Relaxed structures: CoSn on amorphous SiO2

The learned potential PET-MAD made the oxide and the electrode by melting and quenching. DFT then relaxed the atoms toward forces of 0.1 eV/Å.

A periodic stack of oxide and electrode (Co32O68Si34Sn32), relaxed in r2SCAN:
166
Lattice="10.5 0 0 0 10.5 0 0 0 26.438" pbc="T T T"
Si 5.179 1.464 0.054
Si 2.029 7.7 0.15
O 6.316 8.072 0.215
O 1.549 6.152 0.294
O 3.758 2.138 0.376
Si 4.846 8.82 0.358
O 8.803 9.213 0.357
O 8.081 3.573 0.577
Si 2.565 2.956 1.091
Si 7.704 8.29 1.075
O 6.252 1.758 1.22
O 1.635 8.674 1.39
O 8.518 6.965 1.614
Si 7.597 2.488 1.75
O 1.564 1.997 1.913
O 4.494 8.978 1.92
O 8.702 1.341 2.129
O 3.207 4.032 2.135
O 7.169 9.036 2.397
Si 1.376 9.256 2.906
O 10.298 9.757 2.901
Si 5.663 9.143 2.985
O 7.2 3.179 3.177
Si 8.823 6.597 3.161
Si 9.374 0.531 3.399
O 2.155 0.089 3.474
Si 1.53 1.614 3.489
O 10.013 5.52 3.632
O 5.637 0.087 3.678
Si 3.326 4.017 3.761
O 1.966 8.038 3.828
O 7.44 6.108 3.855
O 0.002 1.534 4.046
O 5.42 7.915 3.977
O 4.818 3.625 4.22
O 9.454 7.71 4.235
O 2.349 2.791 4.273
O 2.991 5.518 4.312
O 8.207 0.138 4.493
Si 6.335 3.202 4.564
Si 2.52 6.962 4.916
Si 6.63 0.247 4.964
Si 10.147 6.434 5.053
O 6.39 1.79 5.392
Si 7.417 5.819 5.469
O 6.935 4.289 5.609
Si 5.358 8.008 5.579
O 1.108 6.603 5.721
O 3.75 7.619 5.827
O 6.038 9.502 5.925
O 8.948 5.956 6.07
O 6.356 6.856 6.167
Sn 4.896 5.033 8.435
Sn 6.034 2.349 8.733
Sn 7.786 10.44 8.843
Sn 1.085 1.34 8.965
Sn 4.25 10.493 9.056
Sn 3.984 7.596 9.727
Sn 9.443 3.259 9.971
Sn 3.227 3.38 10.051
Sn 9.056 8.28 10.208
Co 9.676 0.37 10.685
Sn 6.644 5.95 10.713
Co 7.473 1.625 10.768
Sn 1.135 5.894 10.811
Co 9.149 5.816 10.929
Co 5.133 1.366 11.042
Co 6.389 9.671 11.042
Co 2.789 1.146 11.115
Co 5.73 3.601 11.105
Sn 1.269 9.561 11.07
Co 0.652 2.019 11.614
Co 7.865 3.919 11.874
Co 2.626 7.615 11.938
Co 5.257 7.624 11.988
Co 2.005 3.832 12.165
Co 7.616 7.836 12.247
Sn 4.134 9.797 12.214
Co 8.219 10.181 12.289
Co 9.067 1.876 12.405
Co 10.257 4.049 12.449
Co 10.356 7.808 12.422
Co 4.14 2.937 12.676
Sn 3.959 5.513 12.854
Co 0.007 0.076 13.167
Sn 6.439 1.435 13.192
Co 1.304 5.87 13.42
Sn 8.825 5.925 13.434
Co 6.19 4.149 13.497
Sn 2.353 1.359 13.656
Co 6.261 9.203 13.732
Co 6.277 6.517 13.777
Co 4.054 7.869 14.039
Co 0.121 2.366 14.089
Co 8.481 3.424 14.096
Sn 1.567 8.595 14.143
Co 2.252 3.867 14.445
Sn 8.822 8.817 14.411
Co 8.568 0.965 14.542
Co 10.454 4.531 14.903
Co 10.43 6.974 15.163
Sn 4.481 3.276 15.29
Sn 4.079 10.114 15.334
Co 6.843 2.508 15.518
Sn 7.122 5.036 15.84
Sn 2.529 6.132 15.78
Sn 5.686 7.636 16.049
Sn 0.042 0.465 16.087
Co 9.285 2.703 16.171
Sn 7.033 10.443 16.355
Sn 1.343 3.098 16.695
Sn 9.68 5.571 17.169
Sn 0.716 8.273 17.244
Sn 4.756 1.441 17.591
Sn 7.484 2.816 17.992
Sn 10.202 3.426 19.029
O 3.111 9.902 20.22
O 3.08 2.267 20.437
O 4.397 4.739 20.438
O 7.604 0.61 20.538
O 4.761 7.502 20.561
O 9.702 9.294 20.685
Si 2.717 0.799 21.034
Si 4.279 9.02 20.981
O 5.553 2.457 21.051
O 5.383 10.226 21.064
O 1.11 0.722 21.165
Si 4.15 3.284 21.156
Si 6.271 1.062 21.379
Si 4.683 6.059 21.382
Si 8.37 9.958 21.396
Si 0.145 10.104 21.789
O 7.314 8.906 22.055
O 5.991 5.612 22.316
O 3.41 6.132 22.403
O 9.319 0.247 22.508
O 3.468 0.795 22.503
O 3.708 8.748 22.478
O 3.608 3.59 22.675
O 6.855 1.284 22.889
O 0.937 9.194 22.855
Si 3.342 4.964 23.536
Si 3.871 10.023 23.457
Si 6.709 8.815 23.582
O 5.455 9.863 23.879
Si 6.063 5.817 23.974
O 6.054 7.425 24.001
O 1.924 5.043 24.314
Si 7.195 1.812 24.377
O 8.194 3.086 24.365
O 8.089 8.966 24.398
Si 1.195 9.458 24.435
O 4.647 5.194 24.518
O 2.703 10.084 24.593
O 7.302 5.33 24.94
O 10.445 10.305 25.036
O 5.768 2.096 25.11
O 1.208 8.082 25.245
O 7.985 0.795 25.361
Si 8.889 9.972 25.373
Si 8.405 4.223 25.514
O 9.945 4.821 25.514
Si 1.081 4.943 25.722
O 3.628 7.91 26.231
O 4.967 10.363 26.319
O 1.627 3.599 26.403

A periodic stack of oxide and electrode (Co32O68Si34Sn32), relaxed in r2SCAN:
166
Lattice="10.5 0 0 0 10.5 0 0 0 27.1905" pbc="T T T"
O 0.912 6.303 0.071
O 3.136 0.43 0.199
O 2.155 4.003 0.732
O 4.787 8.999 0.967
Si 6.18 8.207 1.1
O 9.521 7.96 1.188
Si 0.008 6.69 1.37
Si 3.736 10.127 1.438
O 7.327 9.277 1.472
O 9.671 5.32 1.629
O 1.178 1.75 2.037
Si 8.787 9.074 2.129
O 2.48 9.311 2.067
O 9.563 10.494 2.079
Si 1.919 3.219 2.155
O 6.021 7.057 2.269
O 4.456 0.734 2.385
O 9.379 2.715 2.522
O 0.937 7.17 2.625
Si 10.239 1.324 2.715
Si 9.853 4.246 2.834
O 3.295 2.98 2.963
O 3.466 6.993 2.972
Si 2.222 8.044 3.038
O 0.96 4.136 3.094
Si 4.952 7.385 3.438
Si 4.036 1.692 3.611
O 8.546 8.497 3.639
O 5.066 9.021 3.756
O 9.111 4.972 4.04
O 10.478 0.875 4.275
O 5.272 2.307 4.481
O 2.106 8.71 4.515
O 3.108 0.805 4.599
O 8.004 2.314 4.724
O 5.215 7.048 5.031
O 6.741 4.572 5.123
Si 6.543 2.933 5.212
Si 8.322 8.381 5.246
Si 8.265 5.177 5.385
Si 5.323 8.688 5.357
Si 2.682 9.958 5.398
O 8.351 6.791 5.701
Si 10.357 0.236 5.765
O 6.866 8.99 5.759
O 9.466 9.363 5.876
O 4.071 9.399 6.143
Si 8.526 2.525 6.295
O 1.378 10.403 6.292
O 8.973 4.114 6.458
O 9.625 1.408 6.68
O 6.924 2.495 6.79
Sn 3.277 6.169 8.124
Sn 6.138 6.186 8.952
Sn 1.07 4.284 9.251
Sn 6.367 9.599 9.561
Sn 0.462 0.753 10.046
Sn 8.39 4.977 10.128
Sn 3.881 4.056 10.194
Sn 3.071 8.145 10.29
Sn 9.391 8.558 10.716
Sn 6.795 1.906 11.044
Co 7.143 7.556 10.956
Sn 3.432 0.51 11.136
Co 1.907 2.642 11.081
Co 6.094 4.274 11.228
Co 4.854 6.451 11.157
Co 10.475 4.516 11.45
Co 1.197 9.217 11.574
Co 7.499 10.069 11.907
Sn 1.014 6.671 12.076
Co 8.976 6.304 12.242
Sn 5.364 8.687 12.407
Sn 9.919 2.386 12.518
Co 3.965 2.834 12.457
Co 1.304 0.822 12.627
Co 8.165 4.17 12.644
Co 6.655 5.987 12.666
Co 5.374 0.732 12.863
Co 3.119 7.708 12.944
Sn 3.785 5.329 13.157
Co 7.903 8.019 13.246
Co 1.791 3.282 13.385
Sn 9.745 9.823 13.405
Co 7.688 1.464 13.452
Co 10.281 4.901 13.72
Sn 6.2 3.487 13.999
Co 10.084 7.252 14.305
Co 6.848 9.917 14.251
Sn 3.144 1.166 14.363
Co 8.237 5.794 14.468
Co 1.665 5.826 14.64
Co 0.384 1.309 14.748
Co 9.024 3.329 14.845
Co 4.501 9.459 14.842
Co 3.851 3.584 14.933
Sn 1.906 8.47 14.922
Sn 6.114 7.255 15
Co 5.656 1.218 15.16
Co 3.753 6.754 15.488
Co 8.245 8.477 15.59
Sn 8.479 1.017 15.826
Sn 0.925 3.589 15.806
Co 10.276 9.449 15.895
Co 6.305 9.793 16.474
Co 4.054 0.578 16.767
Sn 5.14 4.97 16.82
Sn 1.546 0.293 16.914
Sn 8.093 4.491 16.873
Sn 9.972 6.935 16.861
Sn 2.227 5.944 17.381
Sn 4.152 8.631 17.382
Sn 3.277 2.9 17.495
Sn 6.223 1.571 17.748
Sn 7.031 7.582 17.924
Sn 8.823 9.815 18.143
O 10.182 3.274 19.914
O 1.948 2.257 20.849
O 5.531 5.807 20.947
O 4.419 1.035 21.009
Si 0.346 2.238 21.043
O 8.022 4.411 21.023
O 10.351 0.692 21.128
Si 9.63 4.258 21.139
O 10.091 8.424 21.178
Si 3.397 2.243 21.532
O 4.089 3.681 21.519
O 10.218 5.756 21.453
Si 7.008 5.526 21.638
O 7.888 6.879 21.766
Si 9.497 7.121 21.969
Si 10.231 9.837 22.015
Si 4.785 4.971 22.184
O 10.272 3.212 22.252
Si 4.389 0.381 22.523
O 3.679 9.431 22.655
O 6.255 4.816 22.945
O 8.851 9.848 22.906
O 3.331 1.569 23.035
O 1.048 9.699 22.956
O 3.689 5.624 23.154
O 5.775 0.456 23.349
O 9.648 7.496 23.575
Si 2.407 9.187 23.665
O 2.331 7.627 24.086
Si 8.719 8.742 24.123
O 7.276 8.053 24.387
O 9.957 1.696 24.457
Si 3.37 6.452 24.513
Si 5.892 0.57 24.978
O 4.77 7.138 24.977
O 2.713 10.038 24.993
O 7.376 1.12 25.374
Si 6.032 8.036 25.431
O 9.152 9.679 25.4
Si 8.983 0.819 25.489
O 4.607 1.422 25.502
O 2.709 5.454 25.627
O 5.643 9.596 25.593
O 1.901 1.913 25.687
Si 0.344 2.34 25.717
Si 3.102 0.85 25.85
O 0.447 3.956 25.949
Si 1.567 4.92 26.682
O 9.809 1.516 26.762
O 6.504 7.488 26.881

A periodic stack of oxide and electrode (Co32O68Si34Sn32), relaxed in r2SCAN:
166
Lattice="10.5 0 0 0 10.5 0 0 0 27.4218" pbc="T T T"
Si 2.835 5.735 0.108
Si 1.524 9.932 0.471
O 0.448 2.435 0.597
O 1.278 5.873 0.591
Si 0.233 7.125 0.576
O 1.033 8.477 0.925
O 6.329 8.894 1.055
O 3.706 4.93 1.241
Si 3.859 3.299 1.382
O 9.512 7.036 1.624
O 1.585 0.395 1.769
Si 1.153 1.951 1.992
O 2.515 2.808 2.149
O 5.128 2.697 2.182
O 6.995 0.711 2.388
Si 6.696 9.586 2.451
Si 6.189 1.935 3.143
Si 9.141 7.565 3.103
O 8.004 8.763 3.058
O 0.123 2.121 3.239
O 5.241 9.484 3.199
O 7.067 3.119 3.812
O 0.08 7.91 3.838
O 8.6 6.261 3.892
O 3.023 0.608 4.331
Si 4.516 10.394 4.334
O 5.5 1.185 4.423
O 10.335 4.26 4.711
Si 10.305 2.622 4.771
O 4.424 5.212 5.139
Si 9.298 5.459 5.119
O 2.068 6.293 5.191
Si 0.834 7.377 5.197
O 8.809 2.315 5.439
Si 7.451 3.314 5.39
O 4.36 9.312 5.521
O 1.004 1.923 5.641
Si 2.524 1.334 5.742
O 8.041 4.759 5.845
O 1.502 8.71 5.822
O 3.524 2.593 6
O 10.138 6.564 5.98
O 6.028 3.301 6.244
Si 4.483 3.895 6.176
Si 3.386 6.076 6.158
Si 3.002 9.048 6.392
O 2.691 0.126 6.873
O 3.483 7.534 6.946
O 3.641 4.858 7.284
Sn 9.045 8.162 8.769
Sn 8.659 4.089 9.058
Sn 10.116 1.355 9.419
Sn 0.941 5.488 9.699
Sn 6.467 6.397 9.804
Sn 5.561 3.592 10.221
Sn 0.92 9.172 10.166
Co 9.09 6.152 10.347
Sn 4.178 9.425 10.326
Sn 7.217 10.262 10.27
Co 7.78 2.204 10.387
Sn 2.162 2.803 10.405
Co 9.927 3.255 11.333
Co 8.821 8.488 11.346
Co 7.762 4.405 11.6
Co 6.221 8.25 11.563
Co 0.911 0.952 11.719
Sn 3.115 6.706 11.807
Co 0.412 7.091 11.834
Co 9.08 0.944 11.919
Co 1.529 4.703 12.099
Co 7.868 6.657 12.139
Co 2.463 9.109 12.217
Co 5.629 5.953 12.264
Sn 6.663 1.828 12.625
Co 9.643 5.209 12.635
Co 5.262 10.146 12.582
Sn 3.958 3.918 12.779
Co 7.598 9.819 12.936
Sn 3.05 0.869 13.062
Sn 10.426 9.352 13.06
Co 8.656 3.136 13.421
Co 4.513 8.056 13.387
Sn 0.66 2.831 13.67
Co 6.818 7.76 13.836
Co 7.487 5.388 13.946
Co 9.274 7.208 13.948
Co 9.147 0.771 14.248
Sn 1.14 6.106 14.153
Co 4.83 2.021 14.314
Co 1.074 0.324 14.741
Sn 5.164 5.982 14.784
Co 9.488 4.811 14.988
Sn 2.768 8.856 15.1
Co 8.105 9.293 15.073
Sn 5.646 10.014 15.107
Sn 6.983 3.29 15.295
Co 3.284 0.826 15.744
Co 9.612 2.567 15.754
Co 2.959 6.397 15.796
Co 1.122 4.215 16.037
Sn 3.581 3.515 16.071
Sn 7.933 6.94 16.163
Sn 10.352 9.005 16.191
Co 0.017 6.506 16.368
Sn 7.991 0.779 16.715
Co 5.534 1.694 16.7
Sn 1.208 1.727 16.882
Sn 9.422 4.46 17.582
Sn 4.473 7.403 17.602
Sn 4.177 10.393 17.908
Sn 1.849 5.826 17.993
Sn 5.823 3.605 18.172
Sn 6.919 6.234 18.868
O 7.928 1.802 20.143
O 10.371 0.191 20.67
O 10.309 2.856 20.686
Si 9.418 1.508 20.882
O 0.428 7.925 21.014
O 1.026 5.211 21.374
O 6.051 0.456 21.503
Si 7.141 1.664 21.613
Si 0.136 9.402 21.679
Si 0.258 3.849 21.879
Si 0.998 6.731 21.996
O 8.621 1.404 22.325
O 9.21 9.272 22.404
O 2.467 7.247 22.488
O 6.412 2.779 22.578
O 4.124 9.334 22.623
O 1.431 9.638 22.676
O 9.479 4.357 22.771
O 1.14 2.919 22.892
Si 5.434 10.246 22.851
Si 2.714 8.716 23.166
O 0.035 6.657 23.31
O 6.709 9.421 23.416
Si 8.311 9.42 23.716
O 5.022 0.963 23.856
Si 9.907 5.33 24.014
Si 5.832 2.368 24.068
Si 1.098 3.068 24.513
O 8.751 0.18 24.62
O 8.613 8.122 24.563
O 4.918 3.493 24.777
O 0.63 4.6 24.8
O 2.795 8.553 24.784
O 8.684 5.636 25.022
O 7.011 2.075 25.123
O 2.53 2.635 25.082
O 0.055 2.151 25.311
Si 7.856 0.872 25.77
Si 3.689 3.448 25.836
Si 8.642 7.091 25.756
O 5.089 8.613 26.055
O 3.101 4.917 26.153
Si 3.504 8.537 26.25
O 7.004 10.175 26.393
O 10.04 7.226 26.548
O 7.351 7.419 26.66
Si 10.336 1.565 26.794
O 0.464 0.074 26.855
Si 6.454 8.759 26.89
O 8.74 1.487 26.966
O 2.948 9.782 27.131
O 3.289 7.226 27.165
O 4.016 2.745 27.267

A periodic stack of oxide and electrode (Co32O68Si34Sn32), relaxed in r2SCAN:
166
Lattice="10.5 0 0 0 10.5 0 0 0 26.6263" pbc="T T T"
Si 7.854 4.076 0.202
O 6.587 5.078 0.165
Si 5.048 5.498 0.447
O 3.159 2.095 0.73
O 0.605 2.876 0.69
O 9.22 4.813 0.655
O 9.141 9.635 1.006
O 1.221 5.407 1.238
O 7.639 2.864 1.261
Si 0.07 4.265 1.348
O 4.901 6.891 1.271
Si 3.894 8.156 1.26
O 4.406 4.351 1.378
Si 4.024 2.868 1.847
O 2.455 7.695 1.843
O 10.295 7.478 1.961
O 5.361 1.991 2.063
Si 1.216 6.729 2.184
O 4.511 9.339 2.169
Si 9.621 8.886 2.356
Si 6.848 2.373 2.583
O 10.275 4.086 2.941
O 3.065 3.039 3.137
O 0.267 9.633 3.226
O 8.287 8.787 3.266
O 7.693 1.197 3.362
O 6.63 3.544 3.701
O 1.214 6.181 3.725
O 7.537 6.266 3.668
Si 4.773 9.507 3.737
O 0.922 1.526 3.819
Si 7.353 7.833 4.149
O 5.205 0.505 4.186
Si 0.375 4.879 4.234
O 5.857 8.406 4.212
Si 2.079 2.558 4.307
Si 0.414 0.136 4.479
O 3.358 9.384 4.523
Si 8.124 1.034 4.949
O 1.379 3.852 4.992
O 9.479 0.251 5.174
O 9.642 5.332 5.184
Si 8.13 5.894 5.175
O 2.96 1.667 5.32
Si 6.855 3.403 5.307
O 8.228 2.553 5.516
Si 2.978 0.054 5.606
O 7.957 7.463 5.658
O 1.39 10.212 5.732
Si 5.508 0.887 5.756
O 7.014 0.285 5.896
O 5.637 2.509 5.939
O 7.111 4.868 5.923
O 4.32 0.111 6.59
Sn 0.158 7.883 7.756
Sn 3.306 3.246 8.889
Sn 9.854 3.184 9.042
Sn 8.653 5.918 9.082
Sn 5.729 4.972 9.203
Sn 1.745 5.853 9.452
Sn 5.332 7.958 9.481
Sn 2.196 9.032 9.489
Sn 4.624 0.466 9.658
Sn 8.849 8.957 9.755
Sn 7.192 1.873 9.895
Co 7.699 4.223 10.777
Co 3.718 4.939 11.014
Co 10.17 5.035 11.021
Co 0.237 7.387 10.991
Co 3.313 7.352 11.085
Co 3.659 2.259 11.269
Co 9.506 2.184 11.397
Sn 1.359 3.131 11.434
Co 8.07 0.12 11.462
Co 5.775 6.306 11.508
Co 8.369 6.701 11.477
Co 6.975 8.504 11.494
Co 3.057 10.216 11.574
Sn 0.495 0.027 11.692
Co 5.624 0.627 12.03
Co 1.747 5.649 12.069
Sn 5.586 3.646 12.209
Co 9.164 8.73 12.431
Co 7.454 1.986 12.726
Sn 4.823 8.742 12.696
Sn 8.995 4.068 13.009
Co 3.153 3.935 13.108
Co 3.941 6.205 13.113
Co 10.044 6.555 13.102
Sn 1.851 7.992 13.131
Co 9.197 0.631 13.364
Co 7.25 9.856 13.495
Sn 3.465 1.264 13.563
Sn 6.95 6.408 13.832
Co 0.164 9.428 14.266
Co 6.865 3.851 14.429
Sn 1.222 5.022 14.497
Co 8.805 7.983 14.667
Sn 0.54 1.384 14.847
Co 4.701 9.969 14.932
Sn 6.423 1.334 15.024
Co 4.481 7.517 14.979
Co 8.751 2.476 15.092
Co 2.42 2.922 15.233
Sn 4.557 4.675 15.219
Co 9.162 5.335 15.174
Co 0.426 7.252 15.374
Co 2.471 8.961 15.477
Co 8.672 10.368 15.478
Sn 6.659 8.689 15.923
Sn 3.175 0.704 16.537
Sn 2.662 6.779 16.627
Sn 10.404 3.668 16.837
Sn 7.349 4.215 16.865
Sn 0.261 9.438 16.861
Sn 8.971 6.951 17.149
Sn 8.569 1.327 17.521
Sn 2.811 3.689 17.611
O 5.286 3.941 19.684
O 7.863 3.302 20.679
O 2.997 2.222 20.767
O 0.207 3.251 20.757
Si 4.079 3.507 20.766
Si 6.422 4.059 20.913
O 2.781 4.538 20.966
O 9.329 1.073 21.106
O 0.257 9.163 21.143
Si 9.246 2.69 21.323
Si 1.771 3.25 21.284
O 6.749 5.601 21.33
O 8.973 7.003 21.48
O 5.274 3.429 21.947
Si 10.081 10.443 21.97
Si 9.948 8.109 22.129
Si 7.715 6.41 22.344
O 9.118 9.394 22.806
O 9.072 2.948 22.91
O 1.605 3.05 22.881
O 0.587 0.643 23.025
O 7.084 7.695 23.096
O 0.328 7.362 23.264
O 8.221 5.389 23.483
O 2.513 5.316 23.579
O 3.675 7.583 24.035
Si 1.547 4.122 24.064
Si 8.984 4.088 24.05
O 5.407 9.568 24.161
O 0.008 4.504 24.404
Si 6.733 8.584 24.399
Si 0.824 0.244 24.582
O 1.49 9.277 24.614
Si 3.064 6.266 24.74
Si 0.748 7.844 24.764
Si 4.548 8.488 25.042
O 8.165 3.528 25.325
O 7.768 9.399 25.29
O 9.93 0.227 25.393
O 1.753 1.23 25.408
O 2.23 3.682 25.45
O 5.905 7.618 25.434
O 1.716 6.792 25.501
O 4.138 5.606 25.735
O 9.941 8.062 25.68
Si 9.18 9.454 26.03
Si 1.907 2.454 26.43
O 3.745 8.809 26.403

A periodic stack of oxide and electrode (Co32O68Si34Sn32), relaxed in r2SCAN:
166
Lattice="10.5 0 0 0 10.5 0 0 0 27.2778" pbc="T T T"
O 5.615 2.39 0.004
Si 0.634 4.044 0.196
O 1.265 10.261 0.403
Si 0.323 1.1 0.581
O 4.506 6.009 0.63
O 7.287 7.576 0.693
O 0.854 2.588 0.892
O 0.799 7.692 0.904
O 0.169 5.141 1.304
Si 5.527 3.087 1.446
O 6.771 4.195 1.61
O 4.038 3.693 1.669
O 9.753 0.846 1.787
Si 3.86 5.305 1.922
Si 0.889 6.452 1.952
O 2.401 5.93 2.213
Si 7.396 8.06 2.203
O 6.272 9.278 2.235
O 8.884 8.627 2.525
O 6.102 2.261 2.773
Si 7.238 3.466 3.024
O 8.762 2.947 3.092
Si 9.555 1.543 3.241
O 4.734 5.588 3.224
O 7.109 6.855 3.272
O 0.209 6.992 3.343
Si 5.466 9.533 3.589
Si 9.977 8.411 3.719
O 0.673 9.537 3.893
O 4.111 10.363 3.928
O 0.516 1.656 3.98
Si 6.064 5.858 4.069
O 5.046 8.052 4.1
O 8.687 0.612 4.233
O 6.914 4.468 4.25
O 6.532 10.06 4.675
Si 0.873 0.346 4.89
O 9.099 8.628 5.101
Si 3.672 10.194 5.524
O 2.298 0.48 5.611
O 5.469 6.199 5.595
Si 8.891 10.197 5.579
Si 4.937 7.728 5.696
O 3.553 8.595 5.991
O 10.331 0.193 6.133
Si 6.289 10.035 6.279
O 4.873 0.327 6.476
O 6.02 8.478 6.669
O 7.773 10.466 6.754
Sn 8.076 7.341 9.006
Sn 2.199 1.285 9.282
Sn 9.806 2.745 9.573
Sn 7.487 4.64 9.899
Sn 0.725 5.735 9.972
Sn 1.824 8.889 9.955
Sn 3.657 4.343 10.127
Sn 4.903 8.667 10.231
Co 10 8.099 10.494
Co 5.476 6.11 10.572
Sn 8.69 10.249 10.718
Sn 4.801 1.275 10.768
Co 1.485 3.19 10.855
Co 3.173 6.819 11.007
Co 7.112 7.917 11.306
Co 5.791 3.623 11.414
Co 2.293 1.044 11.819
Co 10.255 1.67 11.827
Co 10.31 4.434 12.202
Co 2.156 4.936 12.238
Co 1.079 7.094 12.173
Sn 9.046 6.731 12.326
Co 6.753 5.716 12.447
Co 2.905 8.84 12.409
Sn 8.19 2.994 12.486
Co 4.458 5.194 12.531
Co 5.079 7.517 12.547
Sn 0.497 9.848 12.546
Co 3.879 2.919 12.769
Co 6.008 1.66 13.017
Sn 6.626 9.732 13.021
Co 3.007 6.779 13.401
Sn 1.348 2.669 13.547
Co 8.612 0.709 13.569
Sn 3.828 0.36 13.721
Co 6.085 3.933 13.725
Co 8.327 4.965 14.134
Co 7.26 7.525 14.059
Co 1.393 8.188 14.287
Sn 0.493 5.647 14.37
Co 2.937 4.557 14.486
Co 3.86 8.56 14.661
Sn 5.189 6.17 14.848
Sn 9.308 9.01 14.844
Co 7.323 2.218 14.899
Sn 4.729 2.705 15.436
Co 2.612 6.654 15.66
Co 9.084 0.87 15.899
Co 6.769 4.431 16.029
Sn 5.967 8.904 16.141
Sn 1.032 1.445 16.345
Sn 9.136 3.419 16.286
Sn 8.448 6.484 16.283
Co 0.343 7.375 16.343
Sn 2.322 9.191 16.631
Co 4.101 4.897 16.762
Sn 6.866 1.098 17.184
Sn 1.378 5.008 17.205
Co 6.121 6.437 17.263
Sn 9.873 9.487 17.654
Sn 3.219 2.698 17.928
Sn 3.815 7.105 18.043
Sn 6.066 4.124 18.475
Sn 7.265 8.052 18.742
O 8.731 2.243 20.024
O 0.669 0.843 20.429
O 0.617 3.567 20.391
Si 10.267 2.18 20.667
O 1.861 6.041 21.415
O 1.842 8.91 21.374
Si 8.119 2.569 21.556
Si 1.3 4.474 21.61
O 8.02 4.18 21.731
O 8.98 6.613 21.727
Si 0.946 10.278 21.656
O 9.952 9.549 21.844
O 6.798 1.839 22.13
O 2.45 3.43 22.124
O 9.591 2.117 22.199
Si 1.74 7.494 22.231
Si 9.433 8.068 22.385
Si 9.029 5.172 22.53
O 0.067 4.671 22.619
O 1.727 0.809 22.749
O 4.241 1.595 22.989
Si 2.695 2.129 23.103
O 0.325 7.553 23.068
O 8.04 8.385 23.117
Si 5.812 1.32 23.338
O 2.798 7.67 23.441
O 6.157 10.236 23.597
O 8.58 5.077 24.079
Si 7.442 9.428 24.174
O 8.658 10.463 24.514
O 2.447 2.877 24.566
O 6.151 2.086 24.711
O 1.911 5.655 24.738
Si 2.369 7.229 24.95
Si 2.635 4.306 25.345
O 4.211 4.673 25.524
O 7.179 8.588 25.536
Si 8.744 4.763 25.657
O 1.335 8.252 25.709
O 3.717 7.263 25.829
O 6.17 6.28 25.921
Si 8.969 0.192 26.082
O 7.659 3.639 26.11
Si 6.799 2.27 26.175
O 10.14 4.139 26.2
Si 4.649 6.034 26.308
O 8.664 6.271 26.275
O 10.138 1.255 26.387
Si 7.368 7.23 26.419
O 7.62 0.928 26.639
O 9.576 9.285 26.724
O 2.109 4.301 26.875
Si 0.64 8.852 27.067
